Relaxed structures from a DFT study of WOF4 adsorbed on α-cristobalite SiO2(101) with 4.9 single silanols per nm²

They can include metastable forms and reference structures, such as a clean host or a free molecule. Learned potentials proposed many of the starting structures, and made any amorphous part.

A slab (F4H16O65Si32W), relaxed in r2SCAN+rVV10 with the first 40 atoms held:
118
Lattice="12.8567 0 0 -2.0524 12.6918 0 0 0 29" pbc="T T F"
H 7.08 2.814 5
H 3.353 5.987 5
H -0.375 9.16 5
H 8.755 12.333 5
H 1.73 0.184 5.474
H 10.859 3.357 5.474
H 7.132 6.53 5.474
H 3.405 9.703 5.474
O 5.86 1.102 6.332
O 2.133 4.275 6.332
O 11.262 7.448 6.332
O 7.535 10.621 6.332
Si 6.589 2.542 6.355
Si 2.862 5.715 6.355
Si -0.866 8.888 6.355
Si 8.264 12.061 6.355
Si 2.254 0.294 6.843
O 9.267 0.518 6.773
Si 11.383 3.467 6.843
O 5.539 3.691 6.773
Si 7.656 6.64 6.843
O 1.812 6.864 6.773
Si 3.929 9.813 6.843
O 10.941 10.037 6.773
O 0 2.816 6.898
O 9.129 5.989 6.898
O 5.402 9.162 6.898
O 1.675 12.335 6.898
Si 5.232 0.017 7.345
O 2.383 1.84 7.29
Si 1.505 3.19 7.345
O 11.512 5.013 7.29
Si 10.634 6.363 7.345
O 7.785 8.186 7.29
Si 6.907 9.536 7.345
O 4.058 11.358 7.29
O 7.806 2.577 7.414
O 4.078 5.75 7.414
O 0.351 8.923 7.414
O 9.48 12.096 7.414
Si 10.774 11.236 7.849
Si 9.107 1.719 7.853
O 10.408 2.675 7.864
Si 5.379 4.895 7.856
O 6.682 5.848 7.862
Si 1.649 8.066 7.854
O 2.954 9.019 7.864
O -0.775 12.187 7.865
O 5.24 0.626 8.842
O 1.53 3.819 8.83
O 10.66 7.003 8.823
O 6.955 10.185 8.816
O 10.522 10.653 9.331
O 8.925 1.147 9.354
O 5.197 4.357 9.37
O 1.454 7.506 9.357
O 0.111 2.125 10.249
O 9.24 5.303 10.23
O 5.502 8.477 10.18
Si 6.284 9.894 10.243
Si 4.582 0.386 10.297
Si 0.875 3.554 10.277
Si 10.002 6.733 10.265
O 1.714 11.681 10.284
O -0.155 4.751 10.619
O 8.963 7.919 10.613
O 5.239 11.081 10.58
O 3.614 1.623 10.655
Si 9.417 1.34 10.888
Si 5.676 4.553 10.908
Si 1.929 7.697 10.894
Si 11.044 10.819 10.853
O -0.348 10.164 10.982
O 10.888 0.732 11.126
O 7.149 3.943 11.136
O 3.414 7.104 11.107
O 9.507 2.896 11.295
O 5.786 6.114 11.33
O 2.035 9.253 11.319
O -1.661 12.376 11.253
O 5.77 0.364 11.406
Si 12.443 1.077 11.379
O 2.034 3.585 11.403
Si 8.701 4.291 11.384
O 11.166 6.759 11.387
Si 4.953 7.494 11.354
O 7.424 9.916 11.385
Si 1.154 10.61 11.373
Si 5.057 12.223 11.702
O 8.365 0.525 11.819
Si 3.368 2.756 11.792
Si -0.378 5.888 11.753
O 0.901 6.875 11.834
Si 8.74 9.047 11.756
O 10.013 10.04 11.828
O 4.633 3.762 11.851
O -0.186 1.741 12.847
O 8.929 4.996 12.835
O 5.142 8.299 12.771
O 1.226 11.32 12.82
H 4.923 10.43 13.056
O 4.862 11.401 13.136
H 0.702 1.657 13.217
O 3.029 2.094 13.23
H 9.824 4.93 13.195
O -0.74 5.192 13.179
H 6.004 8.202 13.2
O 8.381 8.34 13.175
H 8.741 7.462 13.342
H -0.301 4.366 13.403
H 3.661 1.479 13.619
H 1.681 10.904 13.561
F 5.256 0.524 14.384
F 2.952 10.727 14.941
F 7.753 0.459 15.038
W 4.284 12.003 15.327
F 5.443 10.587 15.602
O 3.875 12.39 16.908

A slab (F4H16O65Si32W), relaxed in r2SCAN+rVV10 with the first 40 atoms held:
118
Lattice="12.8567 0 0 -2.0524 12.6918 0 0 0 29" pbc="T T F"
H 7.08 2.814 5
H 3.353 5.987 5
H -0.375 9.16 5
H 8.755 12.333 5
H 1.73 0.184 5.474
H 10.859 3.357 5.474
H 7.132 6.53 5.474
H 3.405 9.703 5.474
O 5.86 1.102 6.332
O 2.133 4.275 6.332
O 11.262 7.448 6.332
O 7.535 10.621 6.332
Si 6.589 2.542 6.355
Si 2.862 5.715 6.355
Si -0.866 8.888 6.355
Si 8.264 12.061 6.355
Si 2.254 0.294 6.843
O 9.267 0.518 6.773
Si 11.383 3.467 6.843
O 5.539 3.691 6.773
Si 7.656 6.64 6.843
O 1.812 6.864 6.773
Si 3.929 9.813 6.843
O 10.941 10.037 6.773
O 0 2.816 6.898
O 9.129 5.989 6.898
O 5.402 9.162 6.898
O 1.675 12.335 6.898
Si 5.232 0.017 7.345
O 2.383 1.84 7.29
Si 1.505 3.19 7.345
O 11.512 5.013 7.29
Si 10.634 6.363 7.345
O 7.785 8.186 7.29
Si 6.907 9.536 7.345
O 4.058 11.358 7.29
O 7.806 2.577 7.414
O 4.078 5.75 7.414
O 0.351 8.923 7.414
O 9.48 12.096 7.414
Si 5.378 4.889 7.848
Si 9.107 1.719 7.851
O 10.407 2.677 7.862
O 6.676 5.851 7.864
Si 1.653 8.064 7.854
O 2.953 9.022 7.863
Si 10.777 11.237 7.853
O -0.775 12.19 7.864
O 5.248 0.654 8.825
O 1.518 3.835 8.825
O 10.66 7.018 8.817
O 6.896 10.196 8.819
O 8.933 1.146 9.35
O 5.196 4.284 9.334
O 10.557 10.661 9.347
O 1.504 7.472 9.352
O 9.174 5.389 10.23
Si 4.574 0.458 10.275
O 0.078 2.196 10.276
Si 0.856 3.616 10.277
Si 9.977 6.793 10.255
O 5.446 8.597 10.297
Si 6.24 10.015 10.275
O 1.694 11.759 10.28
O 3.581 1.696 10.579
O -0.153 4.835 10.607
O 8.965 8.012 10.571
O 5.246 11.226 10.636
Si 9.413 1.393 10.879
Si 5.677 4.525 10.861
Si 1.94 7.733 10.893
Si 11.057 10.871 10.875
O 10.873 0.768 11.148
O 7.147 3.929 11.134
O 5.798 6.113 11.145
O -0.333 10.244 11.076
O 9.547 2.968 11.211
O 3.413 7.138 11.219
O 2.058 9.307 11.199
O -1.67 12.437 11.24
Si 4.972 7.471 11.35
O 5.733 0.49 11.4
Si 12.423 1.13 11.395
O 2.021 3.656 11.401
Si 8.692 4.326 11.364
O 11.132 6.811 11.387
O 7.426 10.02 11.373
Si 1.199 10.662 11.37
Si 3.347 2.796 11.747
Si -0.394 5.964 11.748
Si 8.726 9.127 11.721
O 8.344 0.659 11.839
O 4.618 3.796 11.836
O 0.873 6.967 11.833
O 10.015 10.09 11.848
Si 5.016 12.357 11.788
O 8.916 4.998 12.829
O -0.201 1.767 12.872
O 5.359 8.037 12.866
O 1.388 11.292 12.853
H 6.324 8.141 13.017
O 8.271 8.386 13.107
H 0.704 1.73 13.21
O 3.003 2.067 13.16
H 9.813 4.945 13.185
O -0.754 5.273 13.175
O 4.691 11.716 13.23
H 3.491 1.271 13.393
H 8.707 7.566 13.364
H 2.085 10.899 13.392
H -0.238 4.514 13.463
H 5.306 11.162 13.719
F 3.094 9.127 13.978
F 3.507 6.588 14.248
W 4.311 8.096 14.961
F 5.398 9.627 15.011
F 5.833 7.105 15.332
O 3.603 8.16 16.482

A slab (F4H16O65Si32W), relaxed in r2SCAN+rVV10 with the first 40 atoms held:
118
Lattice="12.8567 0 0 -2.0524 12.6918 0 0 0 29" pbc="T T F"
H 7.08 2.814 5
H 3.353 5.987 5
H -0.375 9.16 5
H 8.755 12.333 5
H 1.73 0.184 5.474
H 10.859 3.357 5.474
H 7.132 6.53 5.474
H 3.405 9.703 5.474
O 5.86 1.102 6.332
O 2.133 4.275 6.332
O 11.262 7.448 6.332
O 7.535 10.621 6.332
Si 6.589 2.542 6.355
Si 2.862 5.715 6.355
Si -0.866 8.888 6.355
Si 8.264 12.061 6.355
Si 2.254 0.294 6.843
O 9.267 0.518 6.773
Si 11.383 3.467 6.843
O 5.539 3.691 6.773
Si 7.656 6.64 6.843
O 1.812 6.864 6.773
Si 3.929 9.813 6.843
O 10.941 10.037 6.773
O 0 2.816 6.898
O 9.129 5.989 6.898
O 5.402 9.162 6.898
O 1.675 12.335 6.898
Si 5.232 0.017 7.345
O 2.383 1.84 7.29
Si 1.505 3.19 7.345
O 11.512 5.013 7.29
Si 10.634 6.363 7.345
O 7.785 8.186 7.29
Si 6.907 9.536 7.345
O 4.058 11.358 7.29
O 7.806 2.577 7.414
O 4.078 5.75 7.414
O 0.351 8.923 7.414
O 9.48 12.096 7.414
Si 1.651 8.062 7.848
Si 9.103 1.718 7.853
O 10.407 2.671 7.864
Si 5.38 4.893 7.851
O 6.679 5.851 7.862
O 2.949 9.024 7.864
Si 10.782 11.237 7.854
O -0.775 12.196 7.863
O 5.22 0.678 8.818
O 1.52 3.829 8.824
O 10.647 7.009 8.824
O 6.932 10.191 8.818
O 8.884 1.142 9.348
O 1.467 7.456 9.334
O 5.206 4.32 9.35
O 10.633 10.646 9.353
O 5.443 8.562 10.231
Si 4.564 0.496 10.275
O 0.021 2.238 10.277
Si 0.845 3.631 10.273
O 9.204 5.369 10.272
Si 9.983 6.789 10.275
Si 6.248 9.966 10.255
O 1.718 11.769 10.297
O 3.568 1.706 10.638
O -0.15 4.868 10.577
O 8.974 8.008 10.603
O 5.237 11.186 10.573
Si 9.382 1.354 10.877
Si 5.684 4.568 10.88
Si 1.947 7.697 10.86
Si 11.068 10.906 10.894
O 10.849 0.729 11.081
O 3.416 7.101 11.135
O 2.068 9.285 11.145
O 9.509 2.92 11.241
O 7.144 3.944 11.151
O 5.817 6.142 11.213
O -0.316 10.312 11.222
O -1.671 12.48 11.202
O 5.751 0.503 11.372
Si 12.382 1.145 11.371
O 2.003 3.666 11.397
Si 8.695 4.306 11.394
O 11.147 6.829 11.4
Si 4.961 7.5 11.365
O 7.403 9.982 11.388
Si 1.244 10.644 11.35
Si -0.384 5.967 11.745
Si 8.734 9.134 11.746
Si 4.998 12.302 11.721
O 8.339 0.573 11.849
Si 3.338 2.839 11.788
O 4.614 3.832 11.839
O 0.887 6.967 11.835
O 10 10.138 11.832
O 5.184 8.172 12.83
O -0.283 1.78 12.851
O 8.933 4.948 12.868
O 1.633 11.21 12.866
H 2.6 11.316 13.013
O 4.541 11.562 13.108
O 3.006 2.203 13.23
H 9.838 4.906 13.205
O -0.73 5.239 13.157
H 6.08 8.117 13.188
O 8.377 8.438 13.172
H 0.426 1.402 13.385
H -0.241 4.443 13.392
H 8.879 7.665 13.445
H 4.975 10.741 13.366
H 3.613 1.642 13.722
F -0.624 12.306 13.983
F -0.21 9.769 14.271
F 3.738 0.124 14.997
W 0.599 11.283 14.966
F 2.125 10.297 15.333
O -0.098 11.36 16.491

A slab (F4H16O65Si32W), relaxed in r2SCAN+rVV10 with the first 40 atoms held:
118
Lattice="12.8567 0 0 -2.0524 12.6918 0 0 0 29" pbc="T T F"
H 7.08 2.814 5
H 3.353 5.987 5
H -0.375 9.16 5
H 8.755 12.333 5
H 1.73 0.184 5.474
H 10.859 3.357 5.474
H 7.132 6.53 5.474
H 3.405 9.703 5.474
O 5.86 1.102 6.332
O 2.133 4.275 6.332
O 11.262 7.448 6.332
O 7.535 10.621 6.332
Si 6.589 2.542 6.355
Si 2.862 5.715 6.355
Si -0.866 8.888 6.355
Si 8.264 12.061 6.355
Si 2.254 0.294 6.843
O 9.267 0.518 6.773
Si 11.383 3.467 6.843
O 5.539 3.691 6.773
Si 7.656 6.64 6.843
O 1.812 6.864 6.773
Si 3.929 9.813 6.843
O 10.941 10.037 6.773
O 0 2.816 6.898
O 9.129 5.989 6.898
O 5.402 9.162 6.898
O 1.675 12.335 6.898
Si 5.232 0.017 7.345
O 2.383 1.84 7.29
Si 1.505 3.19 7.345
O 11.512 5.013 7.29
Si 10.634 6.363 7.345
O 7.785 8.186 7.29
Si 6.907 9.536 7.345
O 4.058 11.358 7.29
O 7.806 2.577 7.414
O 4.078 5.75 7.414
O 0.351 8.923 7.414
O 9.48 12.096 7.414
Si 9.108 1.72 7.849
Si 10.773 11.235 7.849
O 10.409 2.676 7.865
Si 5.379 4.894 7.856
O 6.681 5.848 7.862
Si 1.649 8.065 7.855
O 2.953 9.021 7.863
O -0.774 12.185 7.866
O 5.238 0.616 8.848
O 1.539 3.825 8.827
O 10.666 7.006 8.821
O 6.939 10.19 8.818
O 8.93 1.144 9.348
O 10.508 10.65 9.327
O 5.202 4.344 9.366
O 1.462 7.492 9.354
O 0.165 2.107 10.247
O 9.259 5.295 10.222
O 5.511 8.473 10.188
Si 4.61 0.388 10.317
Si 0.899 3.55 10.279
Si 10.015 6.727 10.265
Si 6.289 9.89 10.254
O 1.776 11.669 10.365
O -0.148 4.729 10.629
O 8.973 7.907 10.619
O 5.242 11.069 10.626
O 3.629 1.612 10.681
Si 11.058 10.799 10.841
Si 9.457 1.337 10.869
Si 5.702 4.542 10.898
Si 1.946 7.68 10.89
O -0.336 10.13 10.922
O 10.928 0.725 11.082
O 7.174 3.925 11.115
O 3.431 7.083 11.099
O -1.629 12.353 11.247
O 9.542 2.891 11.282
O 5.813 6.103 11.31
O 2.05 9.236 11.305
O 5.812 0.398 11.415
Si 12.48 1.057 11.366
O 2.064 3.596 11.398
Si 8.723 4.279 11.373
O 11.182 6.75 11.384
Si 4.968 7.476 11.354
O 7.444 9.915 11.38
Si 1.143 10.574 11.39
Si 5.095 12.245 11.715
O 8.427 0.51 11.809
Si 3.391 2.765 11.8
Si -0.365 5.877 11.755
O 0.92 6.855 11.829
Si 8.755 9.041 11.757
O 10.035 10.024 11.828
O 4.666 3.756 11.855
O -0.174 1.717 12.839
O 8.942 4.981 12.826
O 5.161 8.254 12.782
O 1.024 11.149 12.888
H 0.701 1.62 13.234
O 3.042 2.127 13.249
H 9.838 4.924 13.187
O -0.734 5.19 13.184
H 6.036 8.17 13.187
O 8.386 8.34 13.177
H 4.888 10.523 13.174
O 4.882 11.495 13.188
H -0.288 4.37 13.419
H 8.754 7.468 13.355
H 1.743 11.577 13.363
H 3.678 1.546 13.683
F 7.016 1.251 14.255
F 4.78 0.058 14.393
W 4.412 12.484 15.261
F 3.861 10.733 15.514
F 6.163 12 15.562
O 6.093 0.5 16.736

A slab (F4H16O65Si32W), relaxed in r2SCAN+rVV10 with the first 40 atoms held:
118
Lattice="12.8567 0 0 -2.0524 12.6918 0 0 0 29" pbc="T T F"
H 7.08 2.814 5
H 3.353 5.987 5
H -0.375 9.16 5
H 8.755 12.333 5
H 1.73 0.184 5.474
H 10.859 3.357 5.474
H 7.132 6.53 5.474
H 3.405 9.703 5.474
O 5.86 1.102 6.332
O 2.133 4.275 6.332
O 11.262 7.448 6.332
O 7.535 10.621 6.332
Si 6.589 2.542 6.355
Si 2.862 5.715 6.355
Si -0.866 8.888 6.355
Si 8.264 12.061 6.355
Si 2.254 0.294 6.843
O 9.267 0.518 6.773
Si 11.383 3.467 6.843
O 5.539 3.691 6.773
Si 7.656 6.64 6.843
O 1.812 6.864 6.773
Si 3.929 9.813 6.843
O 10.941 10.037 6.773
O 0 2.816 6.898
O 9.129 5.989 6.898
O 5.402 9.162 6.898
O 1.675 12.335 6.898
Si 5.232 0.017 7.345
O 2.383 1.84 7.29
Si 1.505 3.19 7.345
O 11.512 5.013 7.29
Si 10.634 6.363 7.345
O 7.785 8.186 7.29
Si 6.907 9.536 7.345
O 4.058 11.358 7.29
O 7.806 2.577 7.414
O 4.078 5.75 7.414
O 0.351 8.923 7.414
O 9.48 12.096 7.414
Si 9.1 1.714 7.858
O 10.406 2.667 7.868
Si 5.377 4.891 7.853
O 6.679 5.847 7.863
Si 1.651 8.064 7.854
O 2.952 9.022 7.862
Si 10.781 11.239 7.853
O -0.774 12.195 7.863
O 5.24 0.695 8.803
O 1.543 3.863 8.808
O 10.647 7.007 8.823
O 6.933 10.176 8.823
O 5.188 4.312 9.349
O 8.887 1.129 9.362
O 1.465 7.492 9.353
O 10.604 10.674 9.355
O 0.094 2.201 10.194
Si 0.859 3.628 10.242
Si 4.608 0.479 10.261
O 9.162 5.39 10.256
Si 9.972 6.793 10.269
O 5.449 8.586 10.294
Si 6.269 9.979 10.274
O 1.815 11.733 10.291
O 3.576 1.669 10.61
O -0.169 4.829 10.566
O 8.976 8.021 10.598
O 5.289 11.232 10.569
Si 9.41 1.379 10.874
Si 5.653 4.56 10.882
Si 1.933 7.714 10.89
Si 11.088 10.906 10.886
O 10.894 0.811 11.09
O 3.403 7.106 11.148
O -0.289 10.321 11.134
O 9.48 2.948 11.203
O 7.116 3.941 11.155
O 5.786 6.133 11.208
O 2.058 9.283 11.247
O -1.658 12.477 11.241
O 5.832 0.579 11.321
Si 12.443 1.173 11.346
O 2.008 3.655 11.379
Si 8.661 4.327 11.38
O 11.135 6.801 11.394
Si 4.946 7.499 11.398
O 7.437 10.013 11.394
Si 1.259 10.676 11.398
Si 3.329 2.8 11.749
Si -0.398 5.933 11.735
Si 5.02 12.327 11.725
O 4.593 3.8 11.842
O 0.87 6.933 11.831
Si 8.756 9.142 11.751
O 10.041 10.119 11.836
O 8.437 0.544 11.928
O -0.163 1.886 12.79
O 8.909 4.964 12.855
O 5.162 8.112 12.884
O 1.485 11.329 12.871
H 0.743 1.827 13.128
O -0.74 5.18 13.137
O 4.509 11.619 13.091
O 2.956 2.086 13.165
H 9.808 4.885 13.202
H 6.071 8.142 13.211
O 8.396 8.432 13.169
H 2.401 11.311 13.186
H -0.379 4.296 13.269
H 3.387 1.253 13.383
H 8.836 7.605 13.388
H 5.084 11.004 13.558
F 8.894 12.34 13.608
F 10.006 2.042 13.871
F 6.77 11.36 14.513
W 9.551 0.391 14.565
F 7.821 1.01 14.752
O 10.156 0.475 16.123
